Relaxed point defects in TaNb3N4 (P-6m2)

Each is one defect in a periodic cell, named by the atoms that it adds and removes. Nearby atoms may have rearranged, and its site needn't be the most stable one. Unless it was free, the lattice is the bulk crystal's, which may come from another functional.

Cu in place of one Ta atom (CuN48Nb36Ta11), relaxed in r2SCAN:
96
Lattice="-8.8458 -5.1071 0 8.8458 -5.1071 0 0 0 11.5179" pbc="T T T"
Ta -1.445 -7.665 0
Ta 1.445 -7.665 0
Ta -5.915 -5.13 0
Ta -2.949 -5.107 0
Ta 0 -5.094 0
Ta 2.949 -5.107 0
Ta 5.915 -5.13 0
Ta -4.434 -2.56 0
Ta 4.434 -2.56 0
Ta -1.485 -2.526 0
Ta 1.485 -2.526 0
Cu 0 0 0
N -4.415 -5.957 1.417
N -1.479 -5.952 1.417
N 1.479 -5.952 1.417
N 4.415 -5.957 1.417
N -5.912 -3.413 1.415
N -2.951 -3.412 1.417
N 0 -3.387 1.415
N 2.951 -3.412 1.417
N 5.912 -3.413 1.415
N 0 -8.411 1.47
N -1.562 -0.902 1.47
N 1.562 -0.902 1.47
Nb 0 0 2.8
Nb -1.467 -7.653 2.878
Nb 1.467 -7.653 2.878
Nb -5.894 -5.118 2.878
Nb -2.949 -5.107 2.88
Nb 0 -5.1 2.881
Nb 2.949 -5.107 2.88
Nb 5.894 -5.118 2.878
Nb -4.429 -2.557 2.881
Nb -1.485 -2.551 2.878
Nb 1.485 -2.551 2.878
Nb 4.429 -2.557 2.881
N 0 -8.526 4.303
N -4.423 -5.959 4.32
N -1.473 -5.958 4.32
N 1.473 -5.958 4.32
N 4.423 -5.959 4.32
N -5.901 -3.407 4.323
N -2.949 -3.404 4.32
N 0 -3.401 4.323
N 2.949 -3.404 4.32
N 5.901 -3.407 4.323
N -1.462 -0.844 4.303
N 1.462 -0.844 4.303
Nb -1.474 -7.665 5.759
Nb 1.474 -7.665 5.759
Nb -5.901 -5.106 5.759
Nb -2.949 -5.107 5.759
Nb 0 -5.107 5.759
Nb 2.949 -5.107 5.759
Nb 5.901 -5.106 5.759
Nb -4.423 -2.554 5.759
Nb -1.471 -2.551 5.759
Nb 1.471 -2.551 5.759
Nb 4.423 -2.554 5.759
Nb 0 0 5.759
N 0 -8.526 7.214
N -4.423 -5.959 7.197
N -1.473 -5.958 7.197
N 1.473 -5.958 7.197
N 4.423 -5.959 7.197
N -5.901 -3.407 7.195
N -2.949 -3.404 7.197
N 0 -3.401 7.195
N 2.949 -3.404 7.197
N 5.901 -3.407 7.195
N -1.462 -0.844 7.214
N 1.462 -0.844 7.214
Nb -1.467 -7.653 8.64
Nb 1.467 -7.653 8.64
Nb -5.894 -5.118 8.64
Nb -2.949 -5.107 8.638
Nb 0 -5.1 8.637
Nb 2.949 -5.107 8.638
Nb 5.894 -5.118 8.64
Nb -4.429 -2.557 8.637
Nb -1.485 -2.551 8.64
Nb 1.485 -2.551 8.64
Nb 4.429 -2.557 8.637
Nb 0 0 8.718
N 0 -8.411 10.048
N -1.562 -0.902 10.048
N 1.562 -0.902 10.048
N -4.415 -5.957 10.101
N -1.479 -5.952 10.101
N 1.479 -5.952 10.101
N 4.415 -5.957 10.101
N -5.912 -3.413 10.103
N -2.951 -3.412 10.101
N 0 -3.387 10.103
N 2.951 -3.412 10.101
N 5.912 -3.413 10.103

Cu in place of one Nb atom (CuN48Nb35Ta12), relaxed in r2SCAN:
96
Lattice="-8.8458 -5.1071 0 8.8458 -5.1071 0 0 0 11.5179" pbc="T T T"
Ta -1.474 -7.664 0
Ta 1.474 -7.664 0
Ta -5.9 -5.105 0
Ta -2.949 -5.107 0
Ta 0 -5.107 0
Ta 2.949 -5.107 0
Ta 5.9 -5.105 0
Ta -4.423 -2.554 0
Ta -1.471 -2.552 0
Ta 1.471 -2.552 0
Ta 4.423 -2.554 0
Ta 0 0 0
N 0 -8.523 1.439
N -4.423 -5.959 1.425
N -1.474 -5.959 1.425
N 1.474 -5.959 1.425
N 4.423 -5.959 1.425
N -5.9 -3.406 1.423
N -2.949 -3.404 1.425
N 0 -3.402 1.423
N 2.949 -3.404 1.425
N 5.9 -3.406 1.423
N -1.465 -0.846 1.439
N 1.465 -0.846 1.439
Nb -1.468 -7.653 2.883
Nb 1.468 -7.653 2.883
Nb -5.894 -5.117 2.883
Nb -2.949 -5.107 2.882
Nb 0 -5.102 2.881
Nb 2.949 -5.107 2.882
Nb 5.894 -5.117 2.883
Nb -4.427 -2.556 2.881
Nb -1.484 -2.552 2.883
Nb 1.484 -2.552 2.883
Nb 4.427 -2.556 2.881
Nb 0 0 2.958
N 0 -8.423 4.271
N -4.417 -5.955 4.328
N -1.48 -5.955 4.328
N 1.48 -5.955 4.328
N 4.417 -5.955 4.328
N -5.906 -3.41 4.327
N -2.948 -3.411 4.328
N 0 -3.394 4.327
N 2.948 -3.411 4.328
N 5.906 -3.41 4.327
N -1.551 -0.896 4.271
N 1.551 -0.896 4.271
Nb -1.448 -7.676 5.759
Nb 1.448 -7.676 5.759
Nb -5.923 -5.123 5.759
Nb -2.949 -5.107 5.759
Nb 0 -5.1 5.759
Nb 2.949 -5.107 5.759
Nb 5.923 -5.123 5.759
Nb -4.429 -2.557 5.759
Nb 4.429 -2.557 5.759
Nb -1.475 -2.523 5.759
Nb 1.475 -2.523 5.759
Cu 0 0 5.759
N 0 -8.423 7.247
N -4.417 -5.955 7.19
N -1.48 -5.955 7.19
N 1.48 -5.955 7.19
N 4.417 -5.955 7.19
N -5.906 -3.41 7.191
N -2.948 -3.411 7.19
N 0 -3.394 7.191
N 2.948 -3.411 7.19
N 5.906 -3.41 7.191
N -1.551 -0.896 7.247
N 1.551 -0.896 7.247
Nb -1.468 -7.653 8.635
Nb 1.468 -7.653 8.635
Nb -5.894 -5.117 8.635
Nb -2.949 -5.107 8.636
Nb 0 -5.102 8.637
Nb 2.949 -5.107 8.636
Nb 5.894 -5.117 8.635
Nb -4.427 -2.556 8.637
Nb -1.484 -2.552 8.635
Nb 1.484 -2.552 8.635
Nb 4.427 -2.556 8.637
Nb 0 0 8.56
N 0 -8.523 10.079
N -4.423 -5.959 10.093
N -1.474 -5.959 10.093
N 1.474 -5.959 10.093
N 4.423 -5.959 10.093
N -5.9 -3.406 10.094
N -2.949 -3.404 10.093
N 0 -3.402 10.094
N 2.949 -3.404 10.093
N 5.9 -3.406 10.094
N -1.465 -0.846 10.079
N 1.465 -0.846 10.079

Cu in place of one N atom (CuN47Nb36Ta12, net moment 2.1 μB), relaxed in r2SCAN:
96
Lattice="-8.8458 -5.1071 0 8.8458 -5.1071 0 0 0 11.5179" pbc="T T T"
N 0 -8.512 1.39
N -4.429 -5.955 1.422
N 4.429 -5.955 1.422
N -1.481 -5.937 1.402
N 1.481 -5.937 1.402
N -5.875 -3.41 1.402
N -2.949 -3.405 1.423
N 0 -3.411 1.422
N 2.949 -3.405 1.423
N 5.875 -3.41 1.402
N -1.49 -0.867 1.402
N 1.49 -0.867 1.402
Nb -1.559 -7.612 2.825
Nb 1.559 -7.612 2.825
Nb 0 -0.097 2.825
Nb -5.909 -5.101 2.881
Nb -2.963 -5.095 2.878
Nb 0 -5.12 2.881
Nb 2.963 -5.095 2.878
Nb 5.909 -5.101 2.881
Nb -1.478 -2.572 2.878
Nb 1.478 -2.572 2.878
Nb -4.405 -2.548 2.878
Nb 4.405 -2.548 2.878
N -2.983 -8.491 4.319
Cu 0 -8.512 4.323
N 2.983 -8.491 4.319
N -4.439 -5.949 4.319
N -1.51 -5.939 4.319
N 1.51 -5.939 4.319
N 4.439 -5.949 4.319
N -2.949 -3.405 4.319
N 0 -3.423 4.319
N 2.949 -3.405 4.319
N -1.473 -0.891 4.319
N 1.473 -0.891 4.319
Nb -1.56 -7.611 5.817
Nb 1.56 -7.611 5.817
Nb -5.909 -5.1 5.758
Nb -2.963 -5.094 5.761
Nb 0 -5.121 5.758
Nb 2.963 -5.094 5.761
Nb 5.909 -5.1 5.758
Nb -1.478 -2.572 5.761
Nb 1.478 -2.572 5.761
Nb -4.405 -2.548 5.761
Nb 4.405 -2.548 5.761
Nb 0 -0.099 5.817
N 0 -8.512 7.241
N -4.429 -5.955 7.202
N 4.429 -5.955 7.202
N -1.481 -5.934 7.225
N 1.481 -5.934 7.225
N -5.873 -3.411 7.225
N -2.949 -3.405 7.202
N 0 -3.412 7.202
N 2.949 -3.405 7.202
N 5.873 -3.411 7.225
N -1.492 -0.869 7.225
N 1.492 -0.869 7.225
Nb -1.474 -7.661 8.647
Nb 1.474 -7.661 8.647
Nb -5.893 -5.109 8.641
Nb -2.951 -5.105 8.641
Nb 0 -5.103 8.641
Nb 2.951 -5.105 8.641
Nb 5.893 -5.109 8.641
Nb -4.42 -2.553 8.641
Nb -1.475 -2.557 8.641
Nb 1.475 -2.557 8.641
Nb 4.42 -2.553 8.641
Nb 0 0.001 8.647
N 0 -8.512 10.09
N -4.424 -5.958 10.091
N -1.476 -5.955 10.09
N 1.476 -5.955 10.09
N 4.424 -5.958 10.091
N -5.893 -3.405 10.09
N -2.949 -3.405 10.091
N 0 -3.406 10.091
N 2.949 -3.405 10.091
N 5.893 -3.405 10.09
N -1.477 -0.855 10.09
N 1.477 -0.855 10.09
Ta 0 -10.213 11.509
Ta -1.473 -7.661 11.509
Ta 1.473 -7.661 11.509
Ta -5.894 -5.109 11.513
Ta -2.95 -5.105 11.513
Ta 0 -5.103 11.513
Ta 2.95 -5.105 11.513
Ta 5.894 -5.109 11.513
Ta -4.42 -2.553 11.513
Ta -1.475 -2.556 11.513
Ta 1.475 -2.556 11.513
Ta 4.42 -2.553 11.513
